Relaxed structures from a DFT study of a Ga vacancy near the interface of Al2O3 on GaN(0001)

They can include metastable forms and reference structures, such as a clean host or a free molecule. Learned potentials proposed many of the starting structures, and made any amorphous part.

A periodic cell (Al52Ga74H4N75O79, charge +1), relaxed in r2SCAN:
284
Lattice="11.4785 0 0 -0.4415 11.47 0 -0.3313 -0.3754 23.6772" pbc="T T T"
N 7.86 5.508 0.049
N 0.794 10.102 0.039
N 8.74 2.469 0.112
N 2.525 4.018 0.093
N 10.952 4.801 0.132
N 6.538 0.186 0.233
N 0.336 1.705 0.19
N 4.748 6.275 0.169
N 6.963 8.564 0.157
N 3.905 9.377 0.188
N 1.684 7.077 0.257
N 10.045 7.843 0.296
N 9.151 10.898 0.286
Ga 5.159 1.497 0.672
Ga 2.16 2.205 0.7
Ga 7.355 3.75 0.672
Ga 2.547 10.641 0.736
Ga 8.299 0.746 0.845
Ga 10.473 3.024 0.765
Ga 4.313 4.483 0.752
Ga 1.223 5.259 0.8
Ga 9.574 6.018 0.804
Ga 6.553 6.762 0.77
Ga 3.485 7.587 0.813
Ga 0.341 8.374 0.828
Ga 5.669 9.842 0.819
Ga 10.964 11.354 0.783
Ga 8.684 9.094 0.884
N 5.191 1.471 2.669
N 2.116 2.23 2.675
N 10.503 3.001 2.723
N 7.399 3.757 2.682
N 4.311 4.518 2.721
N 1.229 5.292 2.749
N 6.532 6.812 2.739
N 2.549 10.652 2.706
N 10.955 11.407 2.732
N 8.289 0.719 2.778
N 9.614 6.043 2.764
N 3.441 7.59 2.76
N 0.357 8.359 2.773
N 8.725 9.116 2.816
N 5.651 9.882 2.764
Ga 3.438 0.968 3.335
Ga 0.357 1.729 3.347
Ga 5.645 3.245 3.331
Ga 6.51 0.212 3.362
Ga 8.728 2.512 3.364
Ga 2.553 4.005 3.353
Ga 10.943 4.776 3.379
Ga 7.841 5.526 3.36
Ga 4.766 6.3 3.356
Ga 1.677 7.072 3.384
Ga 10.062 7.831 3.383
Ga 6.954 8.594 3.399
Ga 3.872 9.387 3.363
Ga 0.802 10.151 3.376
Ga 9.183 10.916 3.382
N 6.523 0.215 5.32
N 3.434 0.984 5.302
N 0.355 1.738 5.311
N 8.742 2.506 5.328
N 5.651 3.268 5.301
N 2.545 4.029 5.32
N 10.944 4.784 5.346
N 7.856 5.556 5.327
N 4.765 6.329 5.321
N 1.667 7.082 5.349
N 3.868 9.396 5.327
N 0.798 10.164 5.323
N 9.193 10.922 5.342
N 10.073 7.848 5.358
N 6.964 8.621 5.354
Ga 5.198 1.491 5.942
Ga 4.32 4.538 5.929
Ga 3.442 7.607 5.936
Ga 0.368 8.396 5.938
Ga 8.738 9.14 5.936
Ga -0.075 -0.036 5.969
Ga 8.291 0.719 5.953
Ga 2.111 2.248 5.964
Ga 10.51 2.993 5.971
Ga 7.414 3.774 5.957
Ga 1.225 5.292 5.972
Ga 9.618 6.054 5.952
Ga 6.533 6.828 5.959
Ga 5.634 9.908 5.958
Ga 2.553 10.681 5.96
N -0.061 -0.03 7.927
N 8.3 0.701 7.913
N 5.199 1.506 7.892
N 2.107 2.268 7.927
N 10.517 2.991 7.934
N 7.436 3.792 7.915
N 4.316 4.564 7.88
N 9.63 6.082 7.948
N 6.542 6.852 7.916
N 3.418 7.622 7.91
N 0.377 8.434 7.923
N 8.762 9.143 7.919
N 5.631 9.915 7.917
N 2.55 10.701 7.917
N 1.206 5.312 7.967
Ga 10.095 7.875 8.385
Ga 8.742 2.483 8.545
Ga 5.648 3.29 8.507
Ga 4.761 6.347 8.506
Ga 1.66 7.111 8.465
Ga 6.975 8.653 8.517
Ga 3.853 9.417 8.533
Ga 9.219 10.935 8.55
Ga 6.516 0.243 8.552
Ga 3.444 1.013 8.57
Ga 0.367 1.733 8.62
Ga 2.577 4.038 8.557
Ga 10.903 4.764 8.598
Ga 7.853 5.577 8.581
Ga 0.823 10.219 8.675
N 5.645 3.327 10.431
N 4.713 6.411 10.432
N 6.499 0.268 10.5
N 3.431 1.029 10.515
N 8.732 2.443 10.486
N 2.587 4.07 10.52
N 7.861 5.599 10.543
N 7.027 8.699 10.452
N 3.769 9.435 10.478
N 9.341 10.885 10.487
N 0.389 1.661 10.606
N 10.851 4.652 10.56
N 1.365 7.083 10.609
N 0.278 7.956 10.576
N 10.534 7.596 10.666
Ga 7.409 3.754 11.064
Ga 4.375 4.617 11.093
Ga 1.134 5.188 11.079
Ga 6.503 6.901 11.091
Ga 3.405 7.685 11.146
Ga 8.771 9.215 11.132
Ga 5.606 9.956 11.064
Ga 2.447 10.734 11.137
Ga 8.305 0.667 11.172
Ga 5.175 1.579 11.174
Ga 2.143 2.284 11.219
Ga 10.474 2.856 11.173
Ga -0.315 11.233 11.18
Ga 9.605 5.899 11.396
H 8.363 0.467 12.69
O 6.605 7.386 12.843
O 4.805 1.977 12.933
O 7.325 3.374 12.873
O 4.787 4.802 12.92
O 1.068 5.02 12.889
O 3.836 7.491 12.905
O 9.15 8.848 12.853
O 5.332 9.966 12.868
O -0.146 10.671 12.965
O 2.569 10.89 13.025
O 1.842 2.48 13.054
O 10.375 2.989 13.088
O 9.02 6.041 13.168
O 0.213 7.796 13.532
Al 8.177 7.632 13.703
Al 5.612 3.328 13.758
Al 0.479 3.573 13.847
Al 5.306 8.363 13.829
Al 8.712 2.894 13.907
Al 4.155 10.868 13.918
Al 4.01 6.05 13.954
Al 10.704 9.186 13.997
Al 0.828 6.331 14.07
Al 1.156 11.214 14.264
Al 2.849 2.436 14.542
O 8.636 1.295 14.703
O 2.448 6.109 14.828
O -0.318 5.13 14.878
O 6.966 8.611 14.851
O 5.521 0.444 14.985
O 0.365 0.855 15.036
O 4.132 3.626 15.001
Al 9.304 5.685 14.983
O 5.092 6.87 15.045
O 4.225 9.404 14.958
O 9.482 7.542 15.141
O 9.472 10.202 15.116
O 3.033 0.765 15.191
O 6.646 2.943 15.224
O 8.954 3.964 15.234
Al 10.127 0.47 15.322
O 0.756 9.792 15.272
O 1.377 3.141 15.399
Al 7.019 1.132 15.567
O 7.476 5.879 15.706
Al 8.005 9.605 15.917
Al 6.501 7.308 16.143
Al 7.436 4.166 16.338
Al 4.497 0.818 16.487
O 7.299 11.073 16.522
Al 0.611 1.928 16.61
Al 2.398 6.455 16.562
Al 4.34 3.952 16.744
Al -0.191 4.992 16.671
Al 4.037 9.13 16.65
O 10.327 1.348 16.831
O 2.54 8.198 16.84
Al 0.977 9.169 16.882
O 9.706 5.782 16.985
O 0.734 6.392 16.953
Al 9.585 7.573 17.041
O 7.944 8.277 17.112
O 6.151 1.388 17.185
O 3.821 2.348 17.272
O 5.294 8.027 17.347
O 5.912 4.476 17.405
O 10.767 8.868 17.404
O 3.952 10.732 17.443
O -0.083 3.469 17.524
O 3.242 5.196 17.458
O 8.498 3.767 17.808
Al 9.599 2.421 18.012
Al 7.171 0.33 18.052
O 1.51 1.348 18.072
O 1.554 9.853 18.486
O 8.503 1.159 18.748
Al 9.048 5.316 18.712
Al 3.298 2.308 18.959
O 9.692 7.207 19
Al 5.059 7.667 19.069
Al 10.269 9.283 19.096
Al 1.522 -0.027 19.206
Al 5.881 4.626 19.225
O 5.904 10.77 19.224
O 2.114 3.648 19.349
Al 4.085 10.646 19.346
O -0.635 10.996 19.305
Al 0.294 3.44 19.412
Al 2.922 5.298 19.391
O 3.736 8.805 19.43
O 8.681 10.098 19.36
O 10.569 2.156 19.524
O 10.706 4.938 19.456
O 4.643 6.004 19.455
O 1.676 6.63 19.476
O 3.388 0.602 19.601
Al 9.854 0.472 19.684
O 4.787 3.263 19.683
O 7.527 5.197 19.719
Al 1.933 8.436 19.653
Al -0.197 6.652 19.808
O 6.488 8.078 19.942
Al 7.107 9.668 19.857
O 0.104 8.49 20.074
O 1.571 -0.273 21.141
O 0.528 3.611 21.331
O 3.036 5.121 21.312
O 3.976 10.624 21.323
O 9.31 0.62 21.417
O 6.722 2.082 21.356
O 5.801 4.765 21.54
O 2.028 8.654 21.476
O 3.399 2.282 21.572
Al 5.228 2.935 21.562
O 8.959 3.856 21.589
O 10.779 6.314 21.557
O 7.231 9.754 21.632
Al 3.161 0.457 21.671
Al 7.599 5.131 21.652
O 8.018 6.92 21.735
O 4.823 7.645 21.755
O 10.026 9.262 21.753
Al 0.466 9.597 21.76
Al 8.343 2.129 21.894
Al 2.228 3.634 21.881
Al 10.603 4.521 21.922
Al 6.624 8.067 21.888
Al 4.472 5.896 21.974
Al 3.658 9.008 22.005
Al 9.628 7.526 22.141
Al 8.753 10.471 22.141
H -0.015 1.314 22.845
H 6.24 -0.215 22.888
H 1.35 6.729 22.913
N 3.092 0.522 23.656
N 5.259 2.877 23.661

A periodic cell (Al52Ga74H4N75O79, charge +1), relaxed in r2SCAN:
284
Lattice="11.4785 0 0 -0.4415 11.47 0 -0.3313 -0.3754 23.6772" pbc="T T T"
N 7.858 5.497 0.038
N 0.793 10.093 0.035
N 8.741 2.461 0.109
N 2.526 4.006 0.091
N 10.953 4.788 0.124
N 6.959 8.556 0.147
N 6.537 0.179 0.228
N 0.337 1.694 0.189
N 4.747 6.265 0.16
N 1.684 7.065 0.249
N 3.905 9.369 0.188
N 10.044 7.834 0.291
N 9.152 10.893 0.28
Ga 5.157 1.488 0.671
Ga 2.158 2.196 0.703
Ga 7.354 3.738 0.669
Ga 2.545 10.631 0.736
Ga 8.299 0.737 0.842
Ga 10.473 3.012 0.763
Ga 4.312 4.474 0.751
Ga 1.222 5.246 0.795
Ga 9.573 6.003 0.791
Ga 6.552 6.753 0.761
Ga 3.484 7.576 0.806
Ga 0.342 8.362 0.821
Ga 5.669 9.835 0.816
Ga 10.963 11.343 0.784
Ga 8.68 9.088 0.87
N 5.182 1.453 2.666
N 2.11 2.212 2.68
N 10.5 2.98 2.721
N 7.39 3.735 2.674
N 4.303 4.501 2.72
N 1.226 5.271 2.741
N 9.605 6.014 2.741
N 6.525 6.796 2.724
N 3.439 7.574 2.748
N 2.542 10.635 2.706
N 10.951 11.388 2.731
N 8.285 0.704 2.773
N 0.352 8.339 2.762
N 8.715 9.105 2.792
N 5.648 9.869 2.756
Ga 3.431 0.948 3.338
Ga 5.636 3.225 3.33
Ga 7.83 5.506 3.346
Ga 10.042 7.807 3.347
Ga 6.507 0.199 3.358
Ga 0.351 1.708 3.35
Ga 8.723 2.496 3.362
Ga 2.546 3.987 3.357
Ga 10.939 4.758 3.373
Ga 4.762 6.284 3.351
Ga 1.677 7.051 3.369
Ga 6.951 8.577 3.388
Ga 3.872 9.369 3.354
Ga 0.795 10.128 3.375
Ga 9.176 10.895 3.378
N 6.517 0.202 5.314
N 3.421 0.952 5.31
N 0.347 1.707 5.321
N 8.737 2.487 5.326
N 5.632 3.237 5.3
N 2.534 3.998 5.333
N 10.943 4.76 5.336
N 7.83 5.526 5.3
N 4.753 6.306 5.314
N 1.668 7.052 5.326
N 10.029 7.808 5.288
N 6.959 8.598 5.332
N 3.873 9.374 5.316
N 0.784 10.126 5.327
N 9.184 10.898 5.334
Ga 8.288 0.697 5.95
Ga 5.185 1.461 5.948
Ga 7.397 3.753 5.944
Ga 4.312 4.518 5.924
Ga 9.592 6.03 5.934
Ga 6.527 6.811 5.948
Ga 3.435 7.59 5.931
Ga 0.305 8.324 5.877
Ga 8.737 9.103 5.946
Ga 5.646 9.888 5.942
Ga 2.551 10.64 5.947
Ga 11.386 -0.069 5.962
Ga 2.101 2.215 5.972
Ga 10.504 2.976 5.967
Ga 1.219 5.278 5.966
N 0.263 8.312 7.799
N 8.304 0.69 7.912
N 5.164 1.464 7.908
N 10.523 2.963 7.941
N 7.397 3.753 7.897
N 4.302 4.543 7.88
N 9.581 6.009 7.871
N 6.527 6.838 7.9
N 3.417 7.62 7.907
N 8.76 9.117 7.884
N 5.661 9.915 7.89
N 2.538 10.632 7.925
N -0.062 -0.086 7.96
N 2.091 2.226 7.955
N 1.21 5.306 7.996
Ga 1.611 7.146 8.423
Ga 0.768 10.025 8.428
Ga 8.728 2.478 8.52
Ga 5.623 3.256 8.502
Ga 2.569 4.012 8.534
Ga 10.877 4.775 8.546
Ga 4.755 6.334 8.492
Ga 6.999 8.64 8.518
Ga 3.923 9.406 8.533
Ga 6.523 0.23 8.552
Ga 3.412 0.943 8.578
Ga 0.345 1.685 8.624
Ga 7.83 5.545 8.56
Ga 10.019 7.776 8.583
Ga 9.192 10.881 8.554
N 1.761 8.109 10.3
N 1.407 9.296 10.306
N 5.597 3.287 10.428
N 4.737 6.38 10.426
N 10.02 7.715 10.443
N 7.05 8.699 10.445
N 6.516 0.315 10.515
N 3.373 0.911 10.548
N 8.721 2.486 10.46
N 2.601 4.008 10.517
N 10.827 4.757 10.532
N 7.789 5.535 10.519
N 4.058 9.483 10.48
N 9.235 10.894 10.511
N 0.339 1.663 10.653
Ga 7.367 3.75 11.056
Ga 4.39 4.611 11.102
Ga 1.094 4.919 11.101
Ga 6.545 6.913 11.068
Ga 8.897 9.056 11.077
Ga 5.792 9.978 11.101
Ga 8.283 0.718 11.165
Ga 5.15 1.558 11.182
Ga 10.41 2.957 11.16
Ga 3.633 7.761 11.157
Ga 2.139 2.187 11.264
Ga 9.526 6.123 11.281
Ga 2.717 10.6 11.282
Ga 11.176 0.027 11.475
H 8.47 0.644 12.69
O 6.623 7.414 12.833
O 4.759 1.992 12.932
O 7.299 3.352 12.868
O 4.78 4.81 12.928
O 1.101 5.055 12.879
O 3.897 7.546 12.934
O 9.13 8.986 12.921
O 5.41 10.006 12.905
O -0.105 10.723 12.97
O 1.825 2.495 13.071
O 10.373 3.01 13.076
O 9.024 6.117 13.138
O 2.634 10.865 13.115
O 0.246 7.846 13.533
Al 8.197 7.697 13.678
Al 5.601 3.327 13.767
Al 5.366 8.381 13.85
Al 8.693 2.903 13.906
Al 0.46 3.606 13.873
Al 4.043 6.084 13.955
Al 10.661 9.166 14.033
Al 4.236 10.86 13.963
Al 0.843 6.377 14.064
Al 1.186 11.241 14.332
Al 2.845 2.462 14.561
O 8.641 1.318 14.739
O -0.306 5.15 14.848
O 2.471 6.133 14.806
Al 9.305 5.723 14.933
O 6.991 8.623 14.869
O 5.511 0.503 15.011
O 0.358 0.886 15.047
O 4.141 3.627 15.016
O 4.296 9.414 14.997
O 5.123 6.872 15.063
O 9.529 7.581 15.141
O 3.003 0.806 15.24
O 6.659 2.967 15.23
O 8.964 3.999 15.205
O 9.491 10.233 15.182
O 0.762 9.815 15.296
Al 10.128 0.494 15.367
O 1.373 3.176 15.406
Al 7.022 1.164 15.602
O 7.505 5.906 15.713
Al 8.011 9.629 15.943
Al 6.526 7.322 16.159
Al 7.454 4.198 16.334
Al 4.489 0.848 16.519
Al 2.419 6.475 16.545
O 7.282 11.09 16.541
Al 0.619 1.955 16.63
Al -0.182 5.015 16.653
Al 4.063 9.143 16.681
Al 4.351 3.971 16.757
O 2.562 8.214 16.838
O 10.337 1.375 16.862
O 0.747 6.423 16.897
Al 0.991 9.172 16.896
O 9.725 5.8 16.984
Al 9.608 7.586 17.038
O 7.966 8.289 17.122
O 6.151 1.418 17.214
O 3.82 2.374 17.295
O 5.925 4.497 17.409
O 5.317 8.036 17.364
O 10.785 8.873 17.422
O -0.064 3.501 17.526
O 3.247 5.216 17.453
O 3.961 10.751 17.456
O 8.51 3.788 17.797
Al 9.593 2.44 18.034
Al 7.165 0.35 18.077
O 1.508 1.358 18.084
O 1.567 9.861 18.495
Al 9.06 5.337 18.711
O 8.503 1.176 18.763
Al 3.317 2.324 18.989
O 9.7 7.217 19.01
Al 5.067 7.668 19.081
Al 10.272 9.287 19.108
Al 1.527 -0.019 19.212
Al 5.892 4.632 19.234
O 5.906 10.776 19.238
O 2.125 3.662 19.348
O -0.629 11.002 19.31
Al 0.305 3.453 19.411
Al 2.922 5.311 19.388
O 3.744 8.809 19.426
O 8.683 10.11 19.355
Al 4.088 10.652 19.361
O 10.576 2.17 19.528
O 10.711 4.947 19.462
O 4.645 6.005 19.458
O 1.674 6.638 19.461
O 3.393 0.608 19.605
Al 9.863 0.481 19.686
O 4.804 3.264 19.689
O 7.539 5.202 19.718
Al 1.94 8.443 19.656
Al -0.193 6.66 19.819
O 6.501 8.078 19.943
Al 7.114 9.671 19.859
O 0.113 8.497 20.082
O 1.575 -0.274 21.143
O 0.536 3.614 21.326
O 3.034 5.127 21.31
O 3.976 10.624 21.326
O 9.319 0.622 21.417
O 6.727 2.077 21.354
O 5.806 4.765 21.531
O 2.036 8.652 21.476
O 3.399 2.284 21.562
Al 5.237 2.933 21.567
O 8.962 3.852 21.584
O 10.786 6.315 21.562
O 7.236 9.754 21.631
Al 3.162 0.457 21.677
Al 7.604 5.129 21.654
O 8.021 6.917 21.733
O 4.825 7.644 21.745
O 10.025 9.261 21.745
Al 0.47 9.594 21.76
Al 8.348 2.127 21.894
Al 2.232 3.637 21.881
Al 10.606 4.517 21.916
Al 6.629 8.066 21.885
Al 4.475 5.894 21.969
Al 3.662 9.005 22.009
Al 9.63 7.524 22.139
Al 8.758 10.472 22.138
H -0.012 1.302 22.845
H 6.24 -0.222 22.884
H 1.349 6.714 22.906
N 3.091 0.515 23.655
N 5.257 2.868 23.655

A periodic cell (Al52Ga74H4N75O79, charge +1), relaxed in r2SCAN:
284
Lattice="11.4785 0 0 -0.4415 11.47 0 -0.3313 -0.3754 23.6772" pbc="T T T"
N 7.862 5.5 0.042
N 0.793 10.094 0.038
N 8.74 2.461 0.109
N 2.528 4.006 0.089
N 10.953 4.791 0.122
N 6.963 8.557 0.15
N 6.539 0.177 0.23
N 0.336 1.694 0.189
N 4.752 6.265 0.16
N 3.906 9.37 0.185
N 1.686 7.065 0.25
N 10.046 7.835 0.29
N 9.151 10.891 0.285
Ga 5.16 1.488 0.67
Ga 2.16 2.194 0.697
Ga 7.356 3.741 0.669
Ga 4.316 4.472 0.746
Ga 2.546 10.63 0.736
Ga 8.298 0.739 0.843
Ga 10.474 3.015 0.76
Ga 1.224 5.245 0.791
Ga 9.577 6.008 0.795
Ga 6.557 6.753 0.763
Ga 3.489 7.576 0.802
Ga 0.343 8.362 0.822
Ga 5.67 9.834 0.816
Ga 10.964 11.344 0.786
Ga 8.683 9.086 0.877
N 5.188 1.453 2.668
N 2.116 2.209 2.672
N 10.504 2.986 2.719
N 7.401 3.742 2.679
N 4.315 4.499 2.714
N 1.232 5.268 2.739
N 6.537 6.797 2.731
N 3.449 7.572 2.746
N 2.545 10.632 2.707
N 10.955 11.39 2.736
N 8.286 0.709 2.776
N 9.617 6.027 2.752
N 0.36 8.34 2.766
N 8.724 9.103 2.806
N 5.651 9.868 2.76
Ga 3.436 0.947 3.334
Ga 0.357 1.715 3.345
Ga 5.648 3.225 3.328
Ga 2.557 3.983 3.346
Ga 4.772 6.28 3.346
Ga 6.508 0.197 3.363
Ga 8.73 2.5 3.364
Ga 10.945 4.762 3.376
Ga 7.848 5.511 3.354
Ga 1.686 7.048 3.361
Ga 10.06 7.815 3.37
Ga 6.956 8.58 3.393
Ga 3.873 9.367 3.357
Ga 0.799 10.129 3.38
Ga 9.177 10.902 3.376
N 6.517 0.196 5.323
N 3.428 0.948 5.304
N 0.352 1.721 5.312
N 8.748 2.493 5.332
N 5.656 3.237 5.299
N 2.555 3.989 5.312
N 10.949 4.772 5.343
N 7.866 5.538 5.318
N 4.777 6.298 5.308
N 1.689 7.04 5.315
N 10.069 7.832 5.334
N 6.966 8.605 5.345
N 3.868 9.367 5.321
N 0.785 10.127 5.337
N 9.178 10.91 5.33
Ga 11.381 -0.053 5.95
Ga 5.187 1.464 5.947
Ga 4.327 4.509 5.919
Ga 6.544 6.81 5.942
Ga 3.451 7.571 5.923
Ga 0.374 8.32 5.908
Ga 8.743 9.123 5.936
Ga 8.284 0.708 5.952
Ga 2.111 2.214 5.968
Ga 10.515 2.988 5.977
Ga 7.416 3.762 5.951
Ga 1.241 5.262 5.954
Ga 9.625 6.05 5.96
Ga 5.633 9.884 5.954
Ga 2.55 10.644 5.955
N -0.096 -0.055 7.915
N 8.28 0.71 7.918
N 5.164 1.468 7.903
N 2.102 2.212 7.938
N 7.434 3.787 7.909
N 4.329 4.522 7.867
N 1.243 5.252 7.939
N 9.646 6.094 7.942
N 6.567 6.837 7.894
N 3.456 7.569 7.889
N 0.417 8.292 7.872
N 8.764 9.145 7.902
N 5.617 9.892 7.916
N 2.517 10.634 7.927
N 10.53 2.997 7.953
Ga 6.499 0.221 8.545
Ga 8.746 2.494 8.538
Ga 5.654 3.252 8.501
Ga 4.804 6.299 8.485
Ga 1.726 7.02 8.516
Ga 10.115 7.894 8.471
Ga 6.983 8.639 8.495
Ga 3.843 9.36 8.534
Ga 0.744 10.089 8.47
Ga 3.411 0.937 8.593
Ga 0.355 1.701 8.616
Ga 2.597 3.981 8.555
Ga 10.935 4.797 8.586
Ga 7.882 5.574 8.566
Ga 9.18 10.931 8.555
N 5.672 3.261 10.426
N 4.828 6.317 10.405
N 6.999 8.691 10.437
N 0.584 9.799 10.447
N 6.458 0.244 10.495
N 8.769 2.513 10.479
N 2.627 3.994 10.516
N 7.924 5.624 10.536
N 10.463 8.078 10.46
N 3.763 9.31 10.483
N 9.199 10.96 10.52
N 3.34 0.874 10.556
N 0.356 1.659 10.626
N 10.972 4.854 10.56
Ga 1.357 5.398 11.015
N 0.001 8.702 11.006
Ga 5.572 9.916 11.049
Ga 10.508 3.009 11.148
Ga 7.425 3.785 11.061
Ga 4.412 4.553 11.075
Ga 6.543 6.884 11.094
Ga 3.426 7.483 11.081
Ga 8.228 0.756 11.171
Ga 5.126 1.523 11.168
Ga 2.134 2.245 11.24
Ga 8.654 9.287 11.178
Ga 2.472 10.538 11.251
Ga -0.161 -0.082 11.363
Ga 9.658 6.057 11.38
H 8.283 0.616 12.697
O 1.109 5.105 12.834
O 6.628 7.407 12.839
O 4.806 1.958 12.923
O 7.334 3.395 12.869
O 4.802 4.777 12.905
O 3.871 7.449 12.871
O 9.117 8.937 12.887
O 5.318 9.962 12.858
O 1.837 2.513 13.069
O 10.394 3.049 13.059
O 9.059 6.122 13.147
O -0.2 10.779 13.054
O 2.549 10.85 13.091
Al 5.617 3.316 13.744
Al 8.18 7.681 13.718
O 0.209 7.853 13.655
Al 0.496 3.653 13.817
Al 5.299 8.347 13.816
Al 8.731 2.912 13.889
Al 4.026 6.024 13.946
Al 4.166 10.855 13.932
Al 0.861 6.373 14.062
Al 10.684 9.234 14.062
Al 1.593 -0.2 14.328
Al 2.825 2.48 14.573
O 8.65 1.323 14.717
O -0.301 5.163 14.844
O 2.468 6.118 14.831
O 6.954 8.633 14.863
O 5.515 0.45 14.992
O 4.134 3.647 14.999
Al 9.318 5.722 14.968
O 5.104 6.859 15.032
O 4.23 9.391 14.959
O 0.358 0.91 15.088
O 3.016 0.81 15.209
O 6.647 2.953 15.219
O 8.963 3.997 15.205
O 9.461 7.581 15.154
O 9.466 10.229 15.171
O 0.745 9.855 15.321
Al 10.124 0.496 15.365
O 1.36 3.202 15.403
Al 7.017 1.149 15.572
O 7.485 5.899 15.695
Al 7.988 9.62 15.942
Al 6.496 7.315 16.14
Al 7.444 4.187 16.32
Al 4.491 0.835 16.492
O 7.29 11.097 16.534
Al 0.599 1.965 16.634
Al -0.177 4.996 16.643
Al 2.406 6.463 16.563
Al 4.35 3.968 16.746
Al 4.033 9.135 16.653
O 2.534 8.208 16.842
O 10.315 1.357 16.876
Al 0.976 9.18 16.901
O 9.721 5.794 16.967
O 0.747 6.386 16.959
Al 9.576 7.582 17.051
O 7.932 8.286 17.129
O 6.141 1.408 17.188
O 3.814 2.366 17.269
O 5.285 8.024 17.344
O 5.922 4.492 17.399
O 10.767 8.867 17.417
O 3.947 10.741 17.438
O -0.088 3.489 17.529
O 3.254 5.209 17.462
O 8.498 3.785 17.79
Al 9.578 2.436 18.037
Al 7.157 0.353 18.065
O 1.508 1.375 18.094
O 1.555 9.864 18.499
Al 9.053 5.328 18.706
O 8.483 1.178 18.775
Al 3.289 2.315 18.957
O 9.685 7.2 18.998
Al 5.059 7.668 19.069
Al 10.271 9.296 19.103
Al 1.523 -0.015 19.216
Al 5.885 4.628 19.224
O 5.898 10.773 19.222
O 2.114 3.661 19.347
Al 4.079 10.647 19.346
O -0.634 11.008 19.309
Al 0.295 3.446 19.414
Al 2.923 5.304 19.392
O 3.736 8.807 19.426
O 8.68 10.109 19.354
O 10.561 2.168 19.534
O 10.7 4.938 19.466
O 4.646 6.005 19.462
O 1.677 6.634 19.48
O 3.388 0.606 19.597
Al 9.851 0.48 19.686
O 4.788 3.264 19.677
O 7.532 5.196 19.715
Al 1.933 8.439 19.656
Al -0.197 6.653 19.806
O 6.49 8.081 19.936
Al 7.106 9.672 19.852
O 0.102 8.491 20.072
O 1.57 -0.27 21.144
O 0.532 3.61 21.328
O 3.038 5.12 21.312
O 3.974 10.623 21.319
O 9.313 0.618 21.42
O 6.722 2.074 21.351
O 5.805 4.759 21.534
O 2.027 8.657 21.476
O 3.401 2.28 21.568
Al 5.231 2.93 21.556
O 8.958 3.851 21.586
Al 7.601 5.127 21.649
O 10.782 6.315 21.556
O 7.232 9.753 21.627
Al 3.163 0.456 21.674
O 8.018 6.918 21.73
O 4.824 7.644 21.749
O 10.024 9.262 21.747
Al 0.465 9.598 21.762
Al 8.342 2.126 21.892
Al 2.231 3.632 21.878
Al 10.603 4.518 21.912
Al 6.626 8.066 21.882
Al 4.477 5.892 21.966
Al 3.659 9.006 22.003
Al 9.628 7.523 22.137
Al 8.753 10.47 22.142
H -0.015 1.3 22.844
H 6.241 -0.223 22.885
H 1.35 6.716 22.906
N 3.094 0.512 23.655
N 5.261 2.866 23.656
